Relaxed structures from a DFT study of these cases:
- an O vacancy with added N near the interface of amorphous HfO2 on amorphous In3GaZn2O8
- an O vacancy near the interface of amorphous HfO2 on amorphous In3GaZn2O8

They can include metastable forms and reference structures, such as a clean host or a free molecule. Learned potentials proposed many of the starting structures, and made any amorphous part.

A periodic cell (Ga10Hf40In30NO159Zn20, charge +3), relaxed in r2SCAN:
260
Lattice="11 0 0 0 11 0 0 0 26.6804" pbc="T T T"
O 5.232 3.348 0.028
O 6.014 8.46 0.052
In 1.659 9.255 0.201
O 4.413 5.851 0.307
O 4.418 0.104 0.615
O 3.396 8.276 0.654
Ga 0.841 4.093 0.769
O 7.909 10.509 0.779
O 10.446 5.374 0.907
O 0.257 7.858 1.07
Zn 4.907 1.833 1.19
In 9.528 2.109 1.222
O 7.061 5.359 1.363
Zn 6.789 7.329 1.457
O 8.725 7.607 1.533
In 9.772 9.502 1.788
O 0.792 10.287 1.88
O 0.51 2.723 2.035
Zn 5.77 4.112 2.046
O 1.917 5.112 1.957
In 4.608 9.526 1.967
In 3.625 6.518 2.076
Ga 0.698 6.509 2.344
O 6.474 2.268 2.409
In 8.843 5.414 2.389
In 1.731 1.054 2.501
Zn 7.298 0.447 2.573
O 9.286 0.47 2.626
O 3.499 2.183 2.588
O 5.312 7.672 2.747
O 9.057 3.344 2.885
O 2.077 7.408 3.188
O 3.066 10.437 3.18
O 4.663 5.035 3.339
Zn 3.085 3.88 3.419
O 5.787 10.633 3.425
O 10.49 6.025 3.642
In 1.491 9.222 3.836
Zn 4.295 0.84 3.934
O 10.274 9.17 3.915
Zn 7.571 2.619 4.02
In 10.965 3.585 4.087
O 7.897 5.706 4.293
O 0.634 1.373 4.36
In 5.753 6.596 4.639
In 9.867 0.191 4.663
In 9.213 7.464 4.721
O 7.253 8.18 4.736
O 1.851 4.072 4.827
O 7.872 0.75 4.926
In 6.601 9.959 5.376
O 3.49 1.39 5.535
O 3.813 6.955 5.634
O 9.76 3.757 5.708
O 7.023 3.171 5.76
Ga 8.051 4.738 5.938
O 1.817 9.258 5.858
In 1.537 1.209 6.319
In 2.6 5.343 6.313
O 4.714 9.761 6.321
O 6.294 5.604 6.383
O 10.663 0.066 6.572
O 9.843 8.003 6.596
Ga 3.365 8.478 6.578
Zn 5.465 3.632 6.936
Ga 4.236 0.446 6.968
In 7.584 1.471 7.036
Zn 0.305 9.174 7.073
O 7.471 10.385 7.217
O 5.536 1.61 7.452
O 8.784 5.358 7.533
O 0.972 5.61 7.501
O 3.807 4.289 7.56
In 10.568 4.034 7.731
O 2.7 0.311 7.928
O 0.85 2.314 7.969
Ga 9.117 7.1 7.996
O 9.084 2.362 8.093
Zn 6.325 6.108 8.213
O 2.878 8.099 8.312
In 10.293 0.607 8.609
O 6.324 4.111 8.814
O 7.504 7.605 8.773
O 0.496 9.795 8.912
Zn 1.461 6.756 9.031
In 7.016 9.707 9.121
O 10.404 7.064 9.314
Zn 2.107 1.98 9.421
Zn 5.41 1.334 9.482
In 4.316 4.477 9.627
In 2.634 9.813 9.562
O 4.96 10.399 9.595
O 7.289 1.224 9.674
O 9.047 10.056 9.747
In 8.016 3.408 9.767
O 10.055 4.271 9.833
O 3.976 2.458 9.915
O 5.271 6.442 9.866
O 2.641 5.668 10.264
Ga 10.504 8.826 10.299
O 10.431 1.227 10.549
O 1.338 8.039 10.736
O 2.32 0.475 10.773
Ga 9.805 5.941 10.809
In 7.009 7.094 11.036
In 3.757 7.222 11.124
O 1.653 2.973 11.234
O 8.006 5.286 11.171
O 6.637 9.119 11.185
In 8.511 0.596 11.253
O 9.162 7.688 11.362
In 10.603 3.056 11.619
O 3.536 9.178 11.627
Ga 5.142 10.141 11.582
O 8.489 2.712 11.768
Zn 0.763 0.397 11.857
In 3.572 1.927 11.969
O 4.069 4.092 12.09
In 2.04 4.808 12.129
O 10.809 9.712 12.108
O 5.452 0.9 12.233
O 10.88 5.268 12.199
O 5.394 6.787 12.565
In 1.357 8.379 12.818
Zn 8.058 4.239 12.893
O 8.062 10.714 13.031
In 9.136 8.82 13.132
O 10.832 1.517 13.17
O 2.599 6.614 13.217
Ga 5.009 5.114 13.256
O 2.64 1 13.62
O 5.209 9.861 13.691
O 6.413 4.094 13.791
O 10.722 7.533 13.905
O 1.239 3.946 13.978
Zn 5.878 8.059 14.015
O 7.728 7.704 14.075
Hf 6.386 0.4 14.215
O 9.204 4.625 14.4
Hf 10.991 5.615 14.376
Zn 3.397 10.365 14.388
Zn 9.803 0.711 14.67
Hf 1.195 2.047 14.688
O 2.244 8.781 14.729
O 4.345 5.281 15.004
O 5.21 1.921 15.076
Hf 3.18 6.972 15.326
O 8.128 0.321 15.396
O 0.534 10.978 15.403
Zn 8.293 6.681 15.539
O 10.42 2.411 15.663
Hf 5.836 3.872 15.745
O 4.913 7.984 15.704
O 1.517 5.92 15.827
O 2.49 2.346 16.239
O 5.866 10.746 16.192
O 7.507 2.744 16.33
O 10.017 5.937 16.268
Hf 9.244 3.854 16.383
O 7.007 5.386 16.383
O 3.172 10.661 16.391
Hf 1.358 9.738 16.662
Hf 4.364 1.204 16.813
O 7.662 7.887 17.053
Hf 5.876 8.921 17.246
Hf 7.852 0.867 17.285
O 2.565 7.785 17.312
O 10.862 8.246 17.317
O 4.691 3.405 17.366
O 0.16 4.064 17.572
Hf 0.649 6.36 17.623
O 9.596 10.639 17.642
Hf 2.018 3.247 17.925
O 8.657 4.584 18.203
O 5.965 1.266 18.28
O 9.239 1.995 18.299
Hf 7.105 5.963 18.35
Hf 9.107 8.766 18.274
O 5.33 7.27 18.384
O 7.305 10.035 18.439
O 1.376 10.581 18.543
O 3.38 1.831 18.693
O 2.22 5.129 18.699
O 4.685 9.751 18.784
O 0.881 2.058 19.127
Hf 3.544 8.018 19.161
Hf 10.488 0.47 19.294
Hf 5.219 2.962 19.399
Hf 10.086 3.606 19.382
O 6.106 4.715 19.457
O 10.712 5.815 19.486
O 8.387 7.141 19.462
O 1.494 7.652 19.721
O 10.159 9.34 19.908
Hf 2.578 0.558 20.096
Hf 6.18 10.938 20.051
O 6.795 2.182 20.483
Hf 1.567 5.71 20.603
O 3.682 6.564 20.574
O 9.838 1.917 20.737
O 8.743 4.441 20.695
O 4.542 1.008 20.761
O 2.95 9.565 20.757
O 7.976 10.754 20.909
O 0.711 0.087 21.05
O 0.521 3.949 21.009
O 4.268 3.644 21.105
Hf 9.372 6.286 21.084
Hf 0.762 8.978 21.16
O 5.827 9.531 21.608
O 2.305 1.856 21.746
Hf 7.533 3.368 21.852
O 0.17 6.918 21.88
O 8.041 7.49 22.043
Hf 0.322 2.122 22.054
Hf 4.419 5.476 22.141
Hf 7.869 9.466 22.343
O 6.457 5.067 22.385
O 2.324 5.569 22.5
Hf 4.133 2.167 22.624
Hf 4.019 9.171 22.612
O 10.06 9.286 22.645
O 1.978 8.572 22.861
O 8.97 5.294 23.036
O 4.11 0.108 23.196
O 6.223 2.246 23.194
O 4.672 7.273 23.181
O 8.874 2.609 23.253
O 4.147 4.063 23.637
Hf 7.317 6.42 23.694
O 0.279 0.738 23.805
O 0.446 3.294 23.775
Hf 1.414 6.822 23.771
O 8.349 10.746 23.992
O 6.848 8.443 24.09
Hf 10.393 10.018 24.419
Hf 7.532 1.62 24.535
O 3.235 1.974 24.628
Hf 9.706 4.163 24.558
O 3.881 9.196 24.799
O 10.993 5.84 24.889
O 5.821 5.8 24.993
O 2.875 6.303 25.052
O 6.073 0.326 25.242
Hf 1.229 1.975 25.17
O 0.55 8.438 25.185
Hf 3.966 0.148 25.277
O 8.461 5.924 25.44
Hf 4.566 7.392 25.531
O 8.081 3.231 25.629
Hf 3.869 4.378 25.6
O 9.064 8.73 25.593
Hf 7.223 9.655 25.636
O 1.916 0.157 25.972
O 10.656 2.913 26.237
Zn 6.892 4.667 26.235
Hf 10.019 7.06 26.232
O 2.148 3.59 26.268
O 9.933 0.053 26.384
N 8.601 0.536 26.61

A periodic cell (Ga10Hf40In30NO159Zn20, charge +2, net moment 1 μB), relaxed in r2SCAN:
260
Lattice="11 0 0 0 11 0 0 0 26.6804" pbc="T T T"
N 7.869 1.181 0.073
O 6.085 8.434 0.141
In 1.66 9.25 0.208
O 4.343 5.708 0.314
O 4.47 0.145 0.596
O 3.406 8.245 0.646
O 7.302 0.124 0.71
Ga 0.793 4.118 0.731
O 10.419 5.488 0.903
In 9.661 1.902 1.058
O 0.258 7.847 1.132
Zn 4.94 1.918 1.163
O 7.012 5.333 1.41
Zn 6.793 7.334 1.617
In 9.806 9.379 1.798
In 4.627 9.553 1.936
O 0.798 10.29 1.859
O 0.51 2.684 1.964
O 1.875 5.093 1.951
In 3.608 6.5 2.06
O 8.614 7.63 2.23
In 8.842 5.306 2.383
Ga 0.673 6.485 2.397
O 9.219 0.286 2.507
In 1.753 1.043 2.457
O 3.48 2.213 2.537
Zn 5.911 4.155 2.461
Zn 7.264 0.506 2.696
O 6.276 2.292 2.682
O 9.081 3.225 2.815
O 5.241 7.683 2.796
O 2.075 7.37 3.219
O 3.086 10.453 3.157
Zn 3.001 3.882 3.368
O 4.571 5.073 3.444
O 5.772 10.597 3.481
O 10.484 5.889 3.667
In 1.55 9.216 3.843
Zn 4.338 0.925 3.88
O 10.37 9.147 3.946
Zn 7.715 2.62 4.081
In 10.932 3.551 4.058
O 0.616 1.348 4.31
O 7.804 5.598 4.258
In 9.108 7.462 4.541
In 9.886 0.137 4.589
In 5.652 6.598 4.713
O 1.816 4.006 4.833
O 7.909 0.716 4.89
O 7.156 8.086 4.941
In 6.559 9.932 5.397
O 3.469 1.35 5.504
O 9.704 3.691 5.681
O 3.743 6.933 5.698
O 7.005 3.126 5.783
Ga 8.003 4.721 5.932
O 1.812 9.28 5.881
In 1.513 1.187 6.285
In 2.56 5.285 6.313
O 6.233 5.539 6.404
O 4.693 9.726 6.379
O 10.632 0.064 6.538
O 9.797 7.939 6.477
Ga 3.325 8.468 6.626
Ga 4.205 0.43 6.95
Zn 5.434 3.598 6.945
In 7.578 1.451 7.03
Zn 0.213 9.148 6.996
O 7.467 10.379 7.211
O 5.519 1.576 7.444
O 8.746 5.329 7.521
O 0.94 5.576 7.505
O 3.763 4.232 7.569
In 10.529 4.005 7.704
O 2.677 0.32 7.927
O 0.827 2.296 7.942
Ga 9.095 7.09 7.918
O 9.066 2.341 8.103
Zn 6.329 6.082 8.218
O 2.87 8.075 8.36
In 10.291 0.591 8.589
O 7.496 7.594 8.747
O 6.3 4.085 8.826
O 0.46 9.762 8.856
Zn 1.427 6.742 9.023
In 6.995 9.69 9.111
O 10.364 7.058 9.268
Zn 2.099 1.971 9.39
Zn 5.39 1.312 9.469
In 4.296 4.464 9.625
In 2.591 9.808 9.551
O 4.939 10.381 9.6
O 7.267 1.21 9.678
O 9.027 10.047 9.738
In 7.997 3.389 9.769
O 10.036 4.258 9.818
O 3.962 2.442 9.91
O 5.267 6.426 9.864
O 2.628 5.669 10.255
Ga 10.476 8.81 10.269
O 10.418 1.216 10.535
O 1.291 8.031 10.72
O 2.292 0.468 10.759
Ga 9.791 5.931 10.778
In 7.002 7.083 11.032
In 3.753 7.22 11.105
In 8.502 0.582 11.245
O 1.645 2.973 11.212
O 7.996 5.274 11.165
O 6.619 9.104 11.175
O 9.152 7.676 11.347
In 10.595 3.05 11.601
O 3.506 9.169 11.626
Ga 5.123 10.129 11.58
O 8.481 2.7 11.768
Zn 0.743 0.394 11.855
In 3.557 1.921 11.954
O 4.062 4.089 12.08
In 2.029 4.807 12.117
O 10.792 9.71 12.096
O 5.434 0.889 12.23
O 10.867 5.264 12.179
O 5.385 6.788 12.561
In 1.351 8.377 12.799
Zn 8.061 4.233 12.894
O 8.051 10.701 13.025
In 9.131 8.811 13.119
O 10.827 1.525 13.164
Ga 4.999 5.113 13.249
O 2.592 6.613 13.201
O 2.634 0.999 13.605
O 5.206 9.85 13.679
O 6.41 4.104 13.785
O 10.718 7.532 13.89
O 1.239 3.947 13.964
Zn 5.874 8.05 14.024
O 7.725 7.695 14.066
Hf 6.385 0.394 14.21
O 9.213 4.61 14.396
Hf 10.989 5.615 14.364
Zn 3.397 10.366 14.37
Zn 9.806 0.721 14.671
Hf 1.199 2.05 14.685
O 2.244 8.781 14.71
O 4.343 5.288 14.997
O 5.228 1.924 15.074
Hf 3.181 6.982 15.321
O 8.127 0.353 15.391
O 0.535 10.978 15.387
Zn 8.298 6.706 15.553
O 10.436 2.417 15.667
Hf 5.846 3.883 15.746
O 4.915 7.988 15.717
O 1.516 5.931 15.811
O 2.502 2.359 16.222
O 5.874 10.735 16.178
O 7.517 2.767 16.333
O 10.018 5.947 16.253
Hf 9.26 3.862 16.393
O 7.007 5.405 16.381
O 3.177 10.669 16.36
Hf 1.366 9.736 16.647
Hf 4.378 1.2 16.808
O 7.678 7.917 17.055
Hf 7.867 0.888 17.29
O 2.558 7.796 17.302
O 10.862 8.257 17.321
Hf 5.883 8.938 17.261
O 4.689 3.42 17.358
O 0.184 4.1 17.561
Hf 0.652 6.368 17.616
O 9.601 10.65 17.644
Hf 2.051 3.272 17.91
O 8.676 4.606 18.206
O 5.985 1.27 18.258
O 9.261 2.025 18.276
Hf 9.119 8.78 18.302
Hf 7.11 5.974 18.35
O 5.342 7.287 18.392
O 7.32 10.049 18.481
O 1.405 10.594 18.505
O 3.403 1.832 18.668
O 2.235 5.165 18.687
O 4.67 9.775 18.762
O 0.897 2.087 19.07
Hf 3.544 8.043 19.164
Hf 10.536 0.494 19.265
Hf 5.238 2.951 19.391
Hf 10.116 3.63 19.387
O 6.13 4.709 19.443
O 10.724 5.843 19.489
O 8.392 7.145 19.457
O 1.504 7.69 19.741
O 10.172 9.352 19.936
Hf 2.645 0.53 20.069
Hf 6.255 10.963 20.11
O 6.839 2.179 20.445
Hf 1.583 5.742 20.593
O 3.705 6.594 20.576
O 4.589 1.025 20.739
O 9.907 1.924 20.706
O 8.783 4.446 20.723
O 2.994 9.558 20.756
O 0.769 0.093 20.997
O 0.564 3.974 20.994
O 8.039 10.826 20.991
O 4.307 3.656 21.088
Hf 9.368 6.315 21.097
Hf 0.782 9.012 21.207
O 2.353 1.891 21.634
O 5.889 9.581 21.642
Hf 7.524 3.369 21.848
O 0.172 6.951 21.889
Hf 0.4 2.116 22.021
O 8.06 7.569 22.017
Hf 4.46 5.479 22.119
O 6.476 5.072 22.366
Hf 8.041 9.53 22.43
O 2.347 5.603 22.483
Hf 4.122 2.17 22.628
Hf 4.109 9.161 22.616
O 10.123 9.371 22.741
O 2.053 8.562 22.867
O 8.955 5.385 23.05
O 4.037 0.102 23.141
O 6.189 2.256 23.147
O 8.863 2.588 23.214
O 4.891 7.261 23.162
O 0.501 0.685 23.648
O 4.134 4.081 23.602
Hf 7.283 6.498 23.686
Hf 1.429 6.847 23.739
O 0.422 3.218 23.775
O 7.113 8.529 24.156
O 8.485 10.822 24.19
Hf 9.731 4.17 24.478
Hf 7.483 1.701 24.568
O 3.223 1.98 24.614
Hf 10.471 10.246 24.566
O 4.05 9.159 24.776
O 0.023 5.845 24.863
O 6.092 0.217 25.044
O 5.86 5.839 25.045
O 2.889 6.322 25.012
Hf 4.012 0.158 25.232
O 0.477 8.452 25.183
Hf 1.091 1.871 25.257
O 8.011 3.49 25.403
O 8.455 6.301 25.44
Hf 3.821 4.239 25.565
Hf 4.554 7.33 25.582
Hf 7.25 9.69 25.752
O 2.064 0.027 25.888
O 10.593 0.636 26.115
O 10.585 3.197 26.207
Hf 10.108 7.067 26.183
O 2.126 3.484 26.303
Zn 6.753 4.632 26.305
O 9.178 9.094 26.315
O 5.284 3.167 26.423

A periodic cell (Ga10Hf40In30NO159Zn20, charge +1), relaxed in r2SCAN:
260
Lattice="11 0 0 0 11 0 0 0 26.6804" pbc="T T T"
O 5.191 3.346 0.041
O 4.321 5.801 0.298
In 1.644 9.267 0.254
O 4.422 0.095 0.629
O 3.411 8.3 0.686
Ga 0.837 4.139 0.754
O 10.496 5.451 0.969
O 0.31 7.869 1.123
Zn 4.861 1.839 1.187
In 9.631 2.061 1.186
O 7.466 9.915 1.248
O 7.013 5.379 1.377
Zn 6.851 7.435 1.45
O 8.79 7.461 1.607
In 9.613 9.517 1.679
O 0.714 10.301 1.913
O 0.538 2.753 2.029
Zn 5.729 4.118 2.027
O 1.937 5.115 1.964
In 4.671 9.554 2
In 3.625 6.555 2.074
Zn 7.189 0.413 2.405
O 6.438 2.264 2.39
In 8.819 5.378 2.374
Ga 0.684 6.495 2.377
O 9.207 0.488 2.53
In 1.71 1.051 2.473
O 3.47 2.19 2.599
O 5.332 7.685 2.744
O 9.061 3.318 2.86
O 3.035 10.434 3.156
O 4.64 5.048 3.347
O 2.071 7.377 3.253
Zn 3.031 3.914 3.364
O 5.722 10.701 3.531
O 10.491 5.965 3.684
In 1.432 9.221 3.771
O 10.203 9.163 3.867
Zn 4.228 0.864 3.952
Zn 7.567 2.545 3.967
In 10.937 3.607 4.071
O 0.599 1.373 4.337
O 7.881 5.692 4.291
In 9.848 0.178 4.569
In 5.74 6.574 4.628
In 9.182 7.458 4.669
O 1.832 4.053 4.826
O 7.215 8.148 4.828
O 7.891 0.74 4.936
In 6.572 9.965 5.364
O 3.433 1.4 5.563
O 7.003 3.149 5.714
O 9.742 3.725 5.715
O 3.804 6.945 5.651
O 1.783 9.283 5.814
Ga 8.038 4.71 5.912
In 1.483 1.177 6.299
In 2.585 5.328 6.29
O 4.685 9.758 6.35
O 6.267 5.561 6.378
O 10.607 0.059 6.539
Ga 3.322 8.486 6.543
O 9.837 7.963 6.565
Zn 5.453 3.623 6.907
Ga 4.204 0.447 6.967
In 7.581 1.466 6.984
Zn 0.265 9.176 7.025
O 7.438 10.384 7.221
O 5.526 1.6 7.441
O 3.79 4.27 7.548
O 8.752 5.334 7.527
O 0.967 5.574 7.509
In 10.545 4.012 7.721
O 2.673 0.31 7.942
O 0.812 2.283 7.968
Ga 9.106 7.079 7.967
O 9.046 2.344 8.102
Zn 6.329 6.087 8.198
O 2.837 8.096 8.283
In 10.262 0.59 8.592
O 6.308 4.093 8.818
O 7.499 7.589 8.768
O 0.464 9.779 8.884
Zn 1.451 6.747 9.013
In 6.995 9.696 9.112
O 10.385 7.044 9.301
Zn 2.099 1.946 9.397
Zn 5.397 1.322 9.46
In 2.608 9.793 9.548
In 4.299 4.466 9.602
O 4.938 10.389 9.606
O 7.265 1.213 9.711
In 7.995 3.381 9.772
O 10.037 4.25 9.83
O 9.025 10.04 9.75
O 3.961 2.445 9.907
O 5.264 6.431 9.858
O 2.635 5.663 10.26
Ga 10.487 8.81 10.28
O 10.415 1.208 10.543
O 1.32 8.036 10.717
O 2.306 0.453 10.772
Ga 9.796 5.921 10.799
In 7.006 7.079 11.024
In 3.763 7.2 11.136
O 1.645 2.959 11.222
O 7.999 5.27 11.177
O 6.62 9.101 11.176
In 8.502 0.576 11.263
O 9.156 7.671 11.358
In 10.596 3.039 11.612
O 3.522 9.157 11.632
Ga 5.129 10.128 11.585
O 8.485 2.698 11.781
Zn 0.748 0.387 11.854
In 3.563 1.913 11.956
O 4.064 4.079 12.093
In 2.034 4.793 12.122
O 10.803 9.698 12.101
O 5.438 0.885 12.245
O 10.875 5.254 12.193
O 5.402 6.771 12.569
In 1.365 8.37 12.803
Zn 8.064 4.229 12.907
O 8.056 10.687 13.039
In 9.14 8.801 13.13
O 10.833 1.51 13.172
O 2.604 6.602 13.201
Ga 5.005 5.098 13.263
O 2.644 0.992 13.613
O 5.214 9.84 13.686
O 6.415 4.089 13.799
O 10.732 7.522 13.894
O 1.246 3.938 13.975
Zn 5.885 8.041 14.029
O 7.735 7.684 14.076
Hf 6.387 0.386 14.226
O 9.22 4.602 14.407
Hf 10.998 5.605 14.381
Zn 3.405 10.359 14.382
Zn 9.815 0.708 14.689
Hf 1.206 2.038 14.695
O 2.257 8.769 14.712
O 4.347 5.279 15.008
O 5.231 1.916 15.087
Hf 3.187 6.976 15.336
O 8.129 0.351 15.401
O 0.544 10.965 15.394
Zn 8.306 6.692 15.563
O 10.442 2.406 15.674
O 4.923 7.976 15.718
Hf 5.851 3.872 15.764
O 1.522 5.924 15.826
O 2.505 2.346 16.233
O 5.873 10.726 16.184
O 7.521 2.759 16.344
O 10.025 5.936 16.264
Hf 9.268 3.852 16.409
O 7.011 5.397 16.388
O 3.183 10.659 16.368
Hf 1.374 9.727 16.667
Hf 4.381 1.194 16.824
O 7.678 7.906 17.053
Hf 7.87 0.881 17.306
O 2.574 7.79 17.31
O 10.871 8.247 17.322
Hf 5.884 8.926 17.27
O 4.689 3.409 17.366
O 0.189 4.086 17.57
Hf 0.662 6.358 17.644
O 9.605 10.648 17.642
Hf 2.055 3.263 17.922
O 8.681 4.596 18.213
O 5.986 1.262 18.27
O 9.263 2.018 18.288
Hf 9.121 8.775 18.297
Hf 7.119 5.966 18.359
O 5.346 7.273 18.398
O 7.321 10.039 18.471
O 1.41 10.587 18.511
O 3.407 1.825 18.684
O 2.241 5.153 18.698
O 4.678 9.758 18.77
O 0.909 2.072 19.081
Hf 3.553 8.024 19.187
Hf 10.538 0.481 19.282
Hf 5.236 2.945 19.418
Hf 10.12 3.616 19.408
O 6.131 4.698 19.436
O 10.725 5.819 19.496
O 8.404 7.141 19.453
O 1.507 7.667 19.731
O 10.18 9.354 19.912
Hf 2.639 0.538 20.095
Hf 6.243 10.946 20.115
O 6.835 2.187 20.459
Hf 1.582 5.726 20.622
O 3.707 6.576 20.598
O 9.924 1.906 20.718
O 8.778 4.429 20.726
O 4.584 1.014 20.756
O 2.993 9.558 20.761
O 0.769 0.077 21.007
O 0.575 3.953 21.002
O 8.021 10.803 20.974
O 4.325 3.654 21.126
Hf 9.357 6.299 21.116
Hf 0.775 8.99 21.201
O 5.869 9.551 21.633
O 2.359 1.866 21.689
Hf 7.494 3.391 21.873
O 0.171 6.914 21.882
O 8.018 7.529 22.008
Hf 0.392 2.111 22.063
Hf 4.436 5.476 22.178
O 6.458 5.097 22.375
Hf 7.988 9.495 22.426
O 2.332 5.585 22.505
Hf 4.074 9.171 22.634
Hf 4.146 2.158 22.678
O 10.113 9.293 22.672
O 2.024 8.547 22.851
O 8.945 5.382 23.043
O 4.164 0.106 23.204
O 6.229 2.22 23.169
O 8.877 2.631 23.205
O 4.82 7.297 23.193
O 4.142 4.051 23.646
O 0.493 0.672 23.658
Hf 7.286 6.516 23.722
O 0.379 3.23 23.809
Hf 1.385 6.831 23.791
O 8.473 10.767 24.065
O 7.132 8.53 24.183
Hf 7.604 1.647 24.548
Hf 9.681 4.219 24.539
Hf 10.497 10.109 24.494
O 3.233 1.95 24.648
O 3.912 9.185 24.784
O 10.982 5.848 24.914
O 5.8 5.805 24.983
O 2.84 6.248 25.02
O 0.564 8.406 25.18
Hf 3.985 0.158 25.284
O 6.162 0.358 25.334
Hf 0.988 1.875 25.284
O 7.973 3.41 25.464
O 8.452 6.11 25.453
Hf 4.528 7.358 25.55
Hf 3.79 4.3 25.606
O 1.963 0.083 25.948
Hf 7.317 9.732 25.88
O 9.245 8.988 26.019
N 10.361 0.525 26.165
Zn 6.839 4.747 26.248
O 8.832 0.908 26.272
O 10.553 3.195 26.254
O 2.106 3.47 26.296
Hf 10.046 7.083 26.297
O 6.025 8.308 26.586
